Relaxed crystal structures

Sr15ZnGe16O48 (Cm), relaxed in r2SCANh:
{"group": "Cm", "cell": {"a": 15.127, "b": 15.137, "c": 10.703, "beta": 134.88}, "sites": [["Sr", "2a", 0, 0, 0], ["Sr", "2a", 0.0007, 0, 0.5002], ["Sr", "2a", 0.2476, 0, 0.4929], ["Sr", "2a", 0.2524, 0, 0.0025], ["Sr", "2a", 0.5018, 0, 0.499], ["Sr", "2a", 0.7498, 0, 0.0053], ["Sr", "2a", 0.753, 0, 0.5008], ["Sr", "4b", 0.0007, 0.2502, 0.0015], ["Sr", "4b", 0.249, 0.2511, 0.003], ["Sr", "4b", 0.2504, 0.2508, 0.4989], ["Sr", "4b", 0.498, 0.2488, 0.4977], ["Zn", "2a", 0.4474, 0, 0.9327], ["Ge", "4b", 0.0004, 0.3749, 0.7552], ["Ge", "4b", 0.001, 0.1251, 0.7511], ["Ge", "4b", 0.0039, 0.3777, 0.2502], ["Ge", "4b", 0.248, 0.3767, 0.2491], ["Ge", "4b", 0.2488, 0.1271, 0.7466], ["Ge", "4b", 0.2501, 0.3758, 0.7512], ["Ge", "4b", 0.2509, 0.1247, 0.2503], ["Ge", "4b", 0.4988, 0.3743, 0.2487], ["O", "2a", 0.0026, 0, 0.7607], ["O", "2a", 0.0046, 0, 0.2627], ["O", "2a", 0.2454, 0, 0.2384], ["O", "2a", 0.2508, 0, 0.7309], ["O", "2a", 0.4949, 0, 0.7884], ["O", "2a", 0.5132, 0, 0.2776], ["O", "2a", 0.7495, 0, 0.7382], ["O", "2a", 0.751, 0, 0.2462], ["O", "4b", 0.0015, 0.2499, 0.7405], ["O", "4b", 0.1212, 0.1333, 0.4984], ["O", "4b", 0.1233, 0.1299, 0.0002], ["O", "4b", 0.1236, 0.367, 0.504], ["O", "4b", 0.1246, 0.3657, 0.0036], ["O", "4b", 0.125, 0.3849, 0.7562], ["O", "4b", 0.1262, 0.1239, 0.2531], ["O", "4b", 0.1338, 0.1193, 0.762], ["O", "4b", 0.1357, 0.3732, 0.2685], ["O", "4b", 0.2531, 0.2503, 0.7698], ["O", "4b", 0.2569, 0.2483, 0.2638], ["O", "4b", 0.3691, 0.1347, 0.7395], ["O", "4b", 0.3723, 0.1249, 0.2398], ["O", "4b", 0.3732, 0.373, 0.2469], ["O", "4b", 0.3741, 0.3704, 0.748], ["O", "4b", 0.3756, 0.3817, 0], ["O", "4b", 0.379, 0.116, 0.5026], ["O", "4b", 0.3815, 0.3793, 0.5035], ["O", "4b", 0.3913, 0.1055, 0.9992], ["O", "4b", 0.4917, 0.2478, 0.2312]]}

Sr15ZnGe16O48 (I4mm), no spin, relaxed in r2SCANh:
{"group": "I4mm", "cell": {"a": 10.725, "c": 15.117}, "sites": [["Zn", "2a", 0, 0, 0.0496], ["Sr", "2a", 0, 0, 0.2546], ["Sr", "2a", 0, 0, 0.5006], ["Sr", "2a", 0, 0, 0.7532], ["Sr", "4b", 0, 0.5, -0.0018], ["Sr", "4b", 0, 0.5, 0.2512], ["Sr", "8c", 0.2494, 0.2494, -0.0012], ["Sr", "8c", 0.2509, 0.2509, 0.251], ["Ge", "8d", 0.2537, 0, 0.1235], ["Ge", "8d", 0.2506, 0, 0.375], ["Ge", "8d", 0.2488, 0, 0.6255], ["Ge", "8d", 0.2463, 0, 0.8766], ["O", "8d", 0.2604, 0, -0.0005], ["O", "8d", 0.2428, 0, 0.2478], ["O", "8d", 0.253, 0, 0.5004], ["O", "8d", 0.2467, 0, 0.7503], ["O", "8c", 0.1199, 0.1199, 0.1153], ["O", "8c", 0.1247, 0.1247, 0.3764], ["O", "8c", 0.1249, 0.1249, 0.6238], ["O", "8c", 0.127, 0.127, 0.8759], ["O", "16e", 0.3742, 0.1262, 0.1273], ["O", "16e", 0.3744, 0.1244, 0.3721]]}

Sr15PdGe16O48 (Imm2), relaxed in r2SCANh:
{"group": "Imm2", "cell": {"a": 10.723, "b": 15.134, "c": 10.733}, "sites": [["Sr", "2a", 0, 0, 0], ["Sr", "2a", 0, 0, 0.4992], ["Sr", "2b", 0, 0.5, 0.0025], ["Sr", "4c", 0.2473, 0, 0.2496], ["Sr", "4c", 0.2522, 0, 0.7498], ["Sr", "4d", 0, 0.2494, 0.0025], ["Sr", "4d", 0, 0.2519, 0.4967], ["Sr", "8e", 0.2481, 0.2507, 0.2487], ["Pd", "2b", 0, 0.5, 0.5583], ["Ge", "4d", 0, 0.1244, 0.7492], ["Ge", "4d", 0, 0.1255, 0.2492], ["Ge", "4d", 0, 0.3714, 0.753], ["Ge", "4d", 0, 0.3772, 0.2529], ["Ge", "8e", 0.2493, 0.1254, 0.5003], ["Ge", "8e", 0.2493, 0.3767, 0.4964], ["O", "2a", 0, 0, 0.2535], ["O", "2a", 0, 0, 0.7578], ["O", "2b", 0, 0.5, 0.2481], ["O", "2b", 0, 0.5, 0.758], ["O", "4c", 0.2394, 0, 0.9902], ["O", "4c", 0.2522, 0, 0.4924], ["O", "4d", 0, 0.2502, 0.2452], ["O", "4d", 0, 0.2506, 0.7371], ["O", "8e", 0.1216, 0.3843, 0.6199], ["O", "8e", 0.1237, 0.131, 0.8739], ["O", "8e", 0.1249, 0.1208, 0.6248], ["O", "8e", 0.125, 0.1272, 0.3749], ["O", "8e", 0.1245, 0.3767, 0.1224], ["O", "8e", 0.1263, 0.1234, 0.1251], ["O", "8e", 0.1258, 0.3704, 0.8723], ["O", "8e", 0.1284, 0.371, 0.3701], ["O", "8e", 0.2465, 0.2508, 0.5067]]}

Sr15PdGe16O48 (I4/mmm), no spin, relaxed in r2SCANh:
{"group": "I4/mmm", "cell": {"a": 10.68, "c": 15.235}, "sites": [["Sr", "2a", 0, 0, 0], ["Sr", "4c", 0, 0.5, 0], ["Sr", "4d", 0, 0.5, 0.25], ["Sr", "4e", 0, 0, 0.2456], ["Sr", "8f", 0.25, 0.25, 0.25], ["Sr", "8h", 0.2521, 0.2521, 0], ["Pd", "2b", 0, 0, 0.5], ["Ge", "16n", 0, 0.2436, 0.373], ["Ge", "16n", 0, 0.2516, 0.1235], ["O", "8i", 0.2439, 0, 0], ["O", "8j", 0.297, 0.5, 0], ["O", "16m", 0.126, 0.126, 0.1271], ["O", "16m", 0.1274, 0.1274, 0.3588], ["O", "16n", 0, 0.2639, 0.2461], ["O", "32o", 0.1219, 0.3718, 0.3839]]}

Sr15Ge16RuO48 (I4mm), relaxed in r2SCAN:
{"group": "I4mm", "cell": {"a": 10.757, "c": 15.23}, "sites": [["Sr", "2a", 0, 0, 0], ["Sr", "2a", 0, 0, 0.2471], ["Sr", "2a", 0, 0, 0.4966], ["Sr", "4b", 0, 0.5, 0.2459], ["Sr", "4b", 0, 0.5, 0.4988], ["Sr", "8c", 0.2486, 0.2486, 0.7459], ["Sr", "8c", 0.2499, 0.2499, 0.4971], ["Ge", "8d", 0.2452, 0, 0.6217], ["Ge", "8d", 0.2497, 0, 0.3716], ["Ge", "8d", 0.2509, 0, 0.1229], ["Ge", "8d", 0.2519, 0, 0.8727], ["Ru", "2a", 0, 0, 0.7782], ["O", "8c", 0.1231, 0.1231, 0.8761], ["O", "8c", 0.1253, 0.1253, 0.1198], ["O", "8c", 0.1255, 0.1255, 0.3743], ["O", "8c", 0.1278, 0.1278, 0.6114], ["O", "8d", 0.2282, 0, 0.7466], ["O", "8d", 0.2449, 0, 0.2473], ["O", "8d", 0.2568, 0, 0.9976], ["O", "8d", 0.2597, 0, 0.495], ["O", "16e", 0.1237, 0.3744, 0.6266], ["O", "16e", 0.1242, 0.3736, 0.8667]]}

Sr15PbGe16O48 (Fm-3m), relaxed in r2SCANh:
{"group": "Fm-3m", "cell": {"a": 15.169}, "sites": [["Sr", "4a", 0, 0, 0], ["Sr", "8c", 0.25, 0.25, 0.25], ["Sr", "24d", 0, 0.25, 0.25], ["Sr", "24e", 0.2501, 0, 0], ["Pb", "4b", 0.5, 0.5, 0.5], ["Ge", "32f", 0.125, 0.125, 0.125], ["Ge", "32f", 0.3748, 0.3748, 0.3748], ["O", "48h", 0, 0.125, 0.125], ["O", "48i", 0.5, 0.126, 0.126], ["O", "96k", 0.1251, 0.1251, 0.2499]]}

Sr15BiGe16O48 (I4mm), relaxed in r2SCAN:
{"group": "I4mm", "cell": {"a": 10.796, "c": 15.267}, "sites": [["Sr", "2a", 0, 0, 0], ["Sr", "2a", 0, 0, 0.2475], ["Sr", "2a", 0, 0, 0.4982], ["Sr", "4b", 0, 0.5, 0.2462], ["Sr", "4b", 0, 0.5, 0.4983], ["Sr", "8c", 0.2494, 0.2494, 0.498], ["Sr", "8c", 0.2496, 0.2496, 0.2464], ["Bi", "2a", 0, 0, 0.7619], ["Ge", "8d", 0.2489, 0, 0.3722], ["Ge", "8d", 0.2492, 0, 0.6217], ["Ge", "8d", 0.2501, 0, 0.1227], ["Ge", "8d", 0.2539, 0, 0.873], ["O", "8c", 0.1207, 0.1207, 0.8681], ["O", "8c", 0.1251, 0.1251, 0.1222], ["O", "8c", 0.1251, 0.1251, 0.3725], ["O", "8c", 0.1254, 0.1254, 0.6213], ["O", "8d", 0.2463, 0, 0.747], ["O", "8d", 0.2484, 0, 0.9965], ["O", "8d", 0.2501, 0, 0.2476], ["O", "8d", 0.251, 0, 0.4968], ["O", "16e", 0.1255, 0.3742, 0.8718], ["O", "16e", 0.1249, 0.3751, 0.1223]]}

Sr15Ge17O48 (I4mm), no spin, relaxed in r2SCANh:
{"group": "I4mm", "cell": {"a": 10.724, "c": 15.143}, "sites": [["Sr", "2a", 0, 0, 0], ["Sr", "2a", 0, 0, 0.2459], ["Sr", "2a", 0, 0, 0.4984], ["Sr", "4b", 0, 0.5, 0.2435], ["Sr", "4b", 0, 0.5, 0.497], ["Sr", "8c", 0.2492, 0.2492, 0.4965], ["Sr", "8c", 0.2493, 0.2493, 0.744], ["Ge", "2a", 0, 0, 0.7829], ["Ge", "8d", 0.2461, 0, 0.6219], ["Ge", "8d", 0.2487, 0, 0.371], ["Ge", "8d", 0.2508, 0, 0.1206], ["Ge", "8d", 0.2543, 0, 0.8695], ["O", "8c", 0.1183, 0.1183, 0.8633], ["O", "8c", 0.1249, 0.1249, 0.1217], ["O", "8c", 0.1249, 0.1249, 0.3697], ["O", "8c", 0.1289, 0.1289, 0.6181], ["O", "8d", 0.2442, 0, 0.9936], ["O", "8d", 0.249, 0, 0.4952], ["O", "8d", 0.2522, 0, 0.246], ["O", "8d", 0.2592, 0, 0.7451], ["O", "16e", 0.1242, 0.3747, 0.1183], ["O", "16e", 0.1263, 0.3736, 0.8721]]}

Sr15MnGe16O48 (Cm), relaxed in r2SCAN:
{"group": "Cm", "cell": {"a": 15.197, "b": 15.182, "c": 10.751, "beta": 134.97}, "sites": [["Sr", "2a", 0, 0, 0], ["Sr", "2a", 0.0023, 0, 0.502], ["Sr", "2a", 0.2501, 0, 0.5005], ["Sr", "2a", 0.2523, 0, 0.004], ["Sr", "2a", 0.499, 0, 0.002], ["Sr", "2a", 0.5062, 0, 0.5086], ["Sr", "2a", 0.7515, 0, 0.5026], ["Sr", "4b", 0.0015, 0.2499, 0.0028], ["Sr", "4b", 0.0054, 0.251, 0.5082], ["Sr", "4b", 0.2519, 0.2496, 0.5051], ["Sr", "4b", 0.2532, 0.2504, 0.0046], ["Mn", "2a", 0.7393, 0, 0.0267], ["Ge", "4b", 0.0024, 0.1249, 0.7537], ["Ge", "4b", 0.0022, 0.3746, 0.2549], ["Ge", "4b", 0.0047, 0.3749, 0.756], ["Ge", "4b", 0.2514, 0.3739, 0.2535], ["Ge", "4b", 0.2517, 0.1249, 0.753], ["Ge", "4b", 0.2528, 0.1245, 0.2544], ["Ge", "4b", 0.2533, 0.3764, 0.7575], ["Ge", "4b", 0.4997, 0.3768, 0.2487], ["O", "2a", 0.0111, 0, 0.7589], ["O", "2a", 0.0152, 0, 0.2541], ["O", "2a", 0.2409, 0, 0.2455], ["O", "2a", 0.2452, 0, 0.7529], ["O", "2a", 0.5098, 0, 0.2551], ["O", "2a", 0.5336, 0, 0.7855], ["O", "2a", 0.7358, 0, 0.2373], ["O", "2a", 0.7473, 0, 0.7563], ["O", "4b", 0.1214, 0.1247, 0.5008], ["O", "4b", 0.1243, 0.3697, 0.0045], ["O", "4b", 0.1258, 0.1287, 0.0039], ["O", "4b", 0.1261, 0.3749, 0.5049], ["O", "4b", 0.1292, 0.1311, 0.7579], ["O", "4b", 0.1293, 0.367, 0.2588], ["O", "4b", 0.1308, 0.366, 0.7591], ["O", "4b", 0.1317, 0.1337, 0.2602], ["O", "4b", 0.2589, 0.249, 0.7529], ["O", "4b", 0.2668, 0.2502, 0.2634], ["O", "4b", 0.3646, 0.3919, 0.2284], ["O", "4b", 0.3743, 0.3811, 0.746], ["O", "4b", 0.3755, 0.1164, 0.749], ["O", "4b", 0.3762, 0.1176, 0.2522], ["O", "4b", 0.3791, 0.1247, 0.0044], ["O", "4b", 0.3804, 0.3795, 0.5002], ["O", "4b", 0.3816, 0.1181, 0.5074], ["O", "4b", 0.3839, 0.3724, 0.0025], ["O", "4b", 0.4916, 0.2501, 0.7449], ["O", "4b", 0.4932, 0.2512, 0.2543]]}

Sr15CuGe16O48 (I4mm), relaxed in r2SCAN:
{"group": "I4mm", "cell": {"a": 10.781, "c": 15.167}, "sites": [["Sr", "2a", 0, 0, 0], ["Sr", "2a", 0, 0, 0.2412], ["Sr", "2a", 0, 0, 0.4938], ["Sr", "4b", 0, 0.5, 0.2375], ["Sr", "4b", 0, 0.5, 0.4917], ["Sr", "8c", 0.2489, 0.2489, 0.4914], ["Sr", "8c", 0.2494, 0.2494, 0.7385], ["Cu", "2a", 0, 0, 0.8117], ["Ge", "8d", 0.2453, 0, 0.6173], ["Ge", "8d", 0.2485, 0, 0.3658], ["Ge", "8d", 0.2513, 0, 0.1152], ["Ge", "8d", 0.2557, 0, 0.8632], ["O", "8c", 0.121, 0.121, 0.8535], ["O", "8c", 0.1247, 0.1247, 0.1177], ["O", "8c", 0.1249, 0.1249, 0.3631], ["O", "8c", 0.1284, 0.1284, 0.6155], ["O", "8d", 0.24, 0, 0.9874], ["O", "8d", 0.2454, 0, 0.4904], ["O", "8d", 0.2547, 0, 0.2407], ["O", "8d", 0.2653, 0, 0.7395], ["O", "16e", 0.1241, 0.3743, 0.1111], ["O", "16e", 0.1259, 0.3735, 0.3686]]}

Sr15Ge16IrO48 (I-42m), relaxed in r2SCAN:
{"group": "I-42m", "cell": {"a": 10.785, "c": 15.119}, "sites": [["Sr", "2a", 0, 0, 0], ["Sr", "4c", 0, 0.5, 0], ["Sr", "4d", 0, 0.5, 0.25], ["Sr", "4e", 0, 0, 0.2539], ["Sr", "8i", 0.2489, 0.2489, 0.0016], ["Sr", "8i", 0.2486, 0.2486, 0.2527], ["Ge", "16j", 0, 0.2491, 0.1259], ["Ge", "16j", 0.0006, 0.2502, 0.3778], ["Ir", "2b", 0, 0, 0.5], ["O", "8f", 0.2552, 0, 0], ["O", "8g", 0.2731, 0, 0.5], ["O", "8i", 0.113, 0.113, 0.608], ["O", "8i", 0.1187, 0.1187, 0.1236], ["O", "8i", 0.1304, 0.1304, 0.8778], ["O", "8i", 0.1321, 0.1321, 0.3833], ["O", "16j", 0.0024, 0.2387, 0.7469], ["O", "16j", 0.1181, 0.3795, 0.8696], ["O", "16j", 0.132, 0.3669, 0.1305]]}

Sr15MgGe16O48 (Cm), relaxed in r2SCANh:
{"group": "Cm", "cell": {"a": 15.141, "b": 15.117, "c": 10.706, "beta": 134.9}, "sites": [["Sr", "2a", 0, 0, 0], ["Sr", "2a", 0, 0, 0.5004], ["Sr", "2a", 0.247, 0, 0.0014], ["Sr", "2a", 0.2516, 0, 0.5011], ["Sr", "2a", 0.5015, 0, 0.5024], ["Sr", "2a", 0.7498, 0, 0.4959], ["Sr", "2a", 0.7519, 0, 0.0039], ["Sr", "4b", 0.0018, 0.2512, 0.001], ["Sr", "4b", 0.2499, 0.2509, 0.497], ["Sr", "4b", 0.2512, 0.2499, 0.0016], ["Sr", "4b", 0.4986, 0.2492, 0.4986], ["Mg", "2a", 0.4443, 0, 0.9669], ["Ge", "4b", 0.0005, 0.1251, 0.2498], ["Ge", "4b", 0.0018, 0.3755, 0.2493], ["Ge", "4b", 0.0031, 0.3775, 0.7563], ["Ge", "4b", 0.2482, 0.3766, 0.247], ["Ge", "4b", 0.2488, 0.1264, 0.7487], ["Ge", "4b", 0.2509, 0.125, 0.2514], ["Ge", "4b", 0.2506, 0.3755, 0.7503], ["Ge", "4b", 0.4992, 0.3742, 0.7493], ["O", "2a", 0.0053, 0, 0.2497], ["O", "2a", 0.0063, 0, 0.7499], ["O", "2a", 0.2445, 0, 0.2496], ["O", "2a", 0.2466, 0, 0.7598], ["O", "2a", 0.5032, 0, 0.2274], ["O", "2a", 0.5141, 0, 0.7496], ["O", "2a", 0.7461, 0, 0.7543], ["O", "2a", 0.7488, 0, 0.2524], ["O", "4b", 0.1237, 0.1301, 0.2473], ["O", "4b", 0.1239, 0.1329, 0.7478], ["O", "4b", 0.1246, 0.3665, 0.7457], ["O", "4b", 0.126, 0.1254, 0.9997], ["O", "4b", 0.1258, 0.3673, 0.2486], ["O", "4b", 0.1261, 0.3788, 0.498], ["O", "4b", 0.131, 0.1236, 0.5029], ["O", "4b", 0.1335, 0.3721, 0.0024], ["O", "4b", 0.2575, 0.249, 0.2522], ["O", "4b", 0.2587, 0.2493, 0.7478], ["O", "4b", 0.3732, 0.1241, 0.503], ["O", "4b", 0.375, 0.1227, 0.9993], ["O", "4b", 0.3746, 0.3735, 0.0003], ["O", "4b", 0.3747, 0.3746, 0.5003], ["O", "4b", 0.3755, 0.3815, 0.751], ["O", "4b", 0.3776, 0.1176, 0.2529], ["O", "4b", 0.3802, 0.3792, 0.2572], ["O", "4b", 0.3873, 0.1068, 0.774], ["O", "4b", 0.491, 0.2483, 0.7496], ["O", "4b", 0.4964, 0.2493, 0.252]]}

Sr15InGe16O48 (Fmm2), relaxed in r2SCANh:
{"group": "Fmm2", "cell": {"a": 15.138, "b": 15.188, "c": 15.287}, "sites": [["Sr", "4a", 0, 0, 0], ["Sr", "4a", 0, 0, 0.2437], ["Sr", "4a", 0, 0, 0.4898], ["Sr", "8b", 0.25, 0.25, 0.2426], ["Sr", "8b", 0.25, 0.25, 0.4953], ["Sr", "8c", 0, 0.2492, 0.4949], ["Sr", "8c", 0, 0.2495, 0.7437], ["Sr", "8d", 0.2484, 0, 0.741], ["Sr", "8d", 0.2496, 0, 0.9923], ["In", "4a", 0, 0, 0.7651], ["Ge", "16e", 0.1224, 0.1223, 0.6165], ["Ge", "16e", 0.1238, 0.1258, 0.871], ["Ge", "16e", 0.1255, 0.1248, 0.3674], ["Ge", "16e", 0.1257, 0.1256, 0.1201], ["O", "8c", 0, 0.123, 0.6044], ["O", "8c", 0, 0.1236, 0.1169], ["O", "8c", 0, 0.1292, 0.3704], ["O", "8c", 0, 0.1322, 0.877], ["O", "8d", 0.1098, 0, 0.8728], ["O", "8d", 0.1225, 0, 0.3699], ["O", "8d", 0.1278, 0, 0.1171], ["O", "8d", 0.1291, 0, 0.606], ["O", "16e", 0.105, 0.1072, 0.7421], ["O", "16e", 0.1229, 0.1229, 0.2439], ["O", "16e", 0.1227, 0.2479, 0.6241], ["O", "16e", 0.1299, 0.1284, 0.9953], ["O", "16e", 0.1302, 0.2488, 0.8618], ["O", "16e", 0.1316, 0.1302, 0.4902], ["O", "16e", 0.2462, 0.1186, 0.8611], ["O", "16e", 0.2477, 0.1275, 0.6252]]}

Sr15NiGe16O48 (Imm2), relaxed in r2SCANh:
{"group": "Imm2", "cell": {"a": 10.716, "b": 15.091, "c": 10.755}, "sites": [["Sr", "2a", 0, 0, 0], ["Sr", "2a", 0, 0, 0.4997], ["Sr", "2b", 0, 0.5, 0.0025], ["Sr", "4c", 0.2463, 0, 0.2515], ["Sr", "4c", 0.2521, 0, 0.7485], ["Sr", "4d", 0, 0.2489, 0.0033], ["Sr", "4d", 0, 0.253, 0.4955], ["Sr", "8e", 0.2478, 0.2509, 0.2489], ["Ni", "2b", 0, 0.5, 0.5785], ["Ge", "4d", 0, 0.1254, 0.2493], ["Ge", "4d", 0, 0.1248, 0.7494], ["Ge", "4d", 0, 0.3722, 0.7537], ["Ge", "4d", 0, 0.3774, 0.2523], ["Ge", "8e", 0.2478, 0.3778, 0.4963], ["Ge", "8e", 0.2488, 0.1259, 0.5005], ["O", "2a", 0, 0, 0.2562], ["O", "2a", 0, 0, 0.7605], ["O", "2b", 0, 0.5, 0.2451], ["O", "2b", 0, 0.5, 0.7644], ["O", "4c", 0.2366, 0, 0.9844], ["O", "4c", 0.253, 0, 0.4908], ["O", "4d", 0, 0.25, 0.2438], ["O", "4d", 0, 0.252, 0.7312], ["O", "8e", 0.1185, 0.3931, 0.6174], ["O", "8e", 0.1234, 0.1335, 0.8737], ["O", "8e", 0.1249, 0.1196, 0.6251], ["O", "8e", 0.1247, 0.1282, 0.3755], ["O", "8e", 0.1246, 0.3763, 0.1214], ["O", "8e", 0.1271, 0.1221, 0.1258], ["O", "8e", 0.1268, 0.3677, 0.8721], ["O", "8e", 0.1284, 0.3709, 0.3687], ["O", "8e", 0.2434, 0.2523, 0.5102]]}

Sr15SnGe16O48 (I4mm), relaxed in r2SCANh:
{"group": "I4mm", "cell": {"a": 10.724, "c": 15.162}, "sites": [["Sr", "2a", 0, 0, 0], ["Sr", "2a", 0, 0, 0.2487], ["Sr", "2a", 0, 0, 0.5001], ["Sr", "4b", 0, 0.5, 0.2478], ["Sr", "4b", 0, 0.5, 0.4993], ["Sr", "8c", 0.2499, 0.2499, 0.4988], ["Sr", "8c", 0.2497, 0.2497, 0.7479], ["Sn", "2a", 0, 0, 0.7625], ["Ge", "8d", 0.2485, 0, 0.6237], ["Ge", "8d", 0.2494, 0, 0.3738], ["Ge", "8d", 0.2504, 0, 0.1237], ["Ge", "8d", 0.2523, 0, 0.8736], ["O", "8c", 0.1233, 0.1233, 0.8716], ["O", "8c", 0.1249, 0.1249, 0.1238], ["O", "8c", 0.125, 0.125, 0.3734], ["O", "8c", 0.1277, 0.1277, 0.621], ["O", "8d", 0.2485, 0, 0.998], ["O", "8d", 0.2504, 0, 0.2488], ["O", "8d", 0.2505, 0, 0.4982], ["O", "8d", 0.2531, 0, 0.7484], ["O", "16e", 0.1245, 0.3751, 0.123], ["O", "16e", 0.1253, 0.3747, 0.3738]]}

Sr15RhGe16O48 (Fmm2), relaxed in r2SCANh:
{"group": "Fmm2", "cell": {"a": 15.188, "b": 15.195, "c": 15.056}, "sites": [["Sr", "4a", 0, 0, 0], ["Sr", "4a", 0, 0, 0.2524], ["Sr", "4a", 0, 0, 0.5067], ["Sr", "8b", 0.25, 0.25, 0.0026], ["Sr", "8b", 0.25, 0.25, 0.2514], ["Sr", "8c", 0, 0.2494, 0.2514], ["Sr", "8c", 0, 0.2498, 0.0017], ["Sr", "8d", 0.2487, 0, 0.2525], ["Sr", "8d", 0.2491, 0, 0.5039], ["Rh", "4a", 0, 0, 0.7663], ["Ge", "16e", 0.1245, 0.124, 0.6298], ["Ge", "16e", 0.1243, 0.1245, 0.3781], ["Ge", "16e", 0.1247, 0.1249, 0.1265], ["Ge", "16e", 0.1259, 0.1256, 0.8749], ["O", "8c", 0, 0.1176, 0.641], ["O", "8c", 0, 0.1218, 0.1292], ["O", "8c", 0, 0.1231, 0.8647], ["O", "8c", 0, 0.1268, 0.3748], ["O", "8d", 0.1196, 0, 0.8644], ["O", "8d", 0.1225, 0, 0.3763], ["O", "8d", 0.1273, 0, 0.1287], ["O", "8d", 0.13, 0, 0.634], ["O", "16e", 0.1191, 0.1216, 0.5047], ["O", "16e", 0.1196, 0.1201, 0.9993], ["O", "16e", 0.1207, 0.2496, 0.1231], ["O", "16e", 0.1259, 0.2495, 0.3814], ["O", "16e", 0.1275, 0.1269, 0.2524], ["O", "16e", 0.136, 0.1338, 0.7522], ["O", "16e", 0.249, 0.1221, 0.3828], ["O", "16e", 0.2487, 0.1281, 0.1218]]}

Sr15MgGe16O48 (I4mm), no spin, relaxed in r2SCANh:
{"group": "I4mm", "cell": {"a": 10.707, "c": 15.142}, "sites": [["Mg", "2a", 0, 0, 0.044], ["Sr", "2a", 0, 0, 0.2543], ["Sr", "2a", 0, 0, 0.5006], ["Sr", "2a", 0, 0, 0.7523], ["Sr", "4b", 0, 0.5, -0.0011], ["Sr", "4b", 0, 0.5, 0.2511], ["Sr", "8c", 0.2489, 0.2489, -0.0009], ["Sr", "8c", 0.2505, 0.2505, 0.2507], ["Ge", "8d", 0.252, 0, 0.1243], ["Ge", "8d", 0.2506, 0, 0.3754], ["Ge", "8d", 0.2492, 0, 0.6254], ["Ge", "8d", 0.2466, 0, 0.8761], ["O", "8d", 0.2517, 0, -0.0005], ["O", "8d", 0.246, 0, 0.2489], ["O", "8d", 0.2513, 0, 0.5005], ["O", "8d", 0.25, 0, 0.7498], ["O", "8c", 0.1193, 0.1193, 0.1186], ["O", "8c", 0.1249, 0.1249, 0.3759], ["O", "8c", 0.125, 0.125, 0.6248], ["O", "8c", 0.1267, 0.1267, 0.8735], ["O", "16e", 0.3738, 0.1256, 0.1256], ["O", "16e", 0.3749, 0.1247, 0.3741]]}
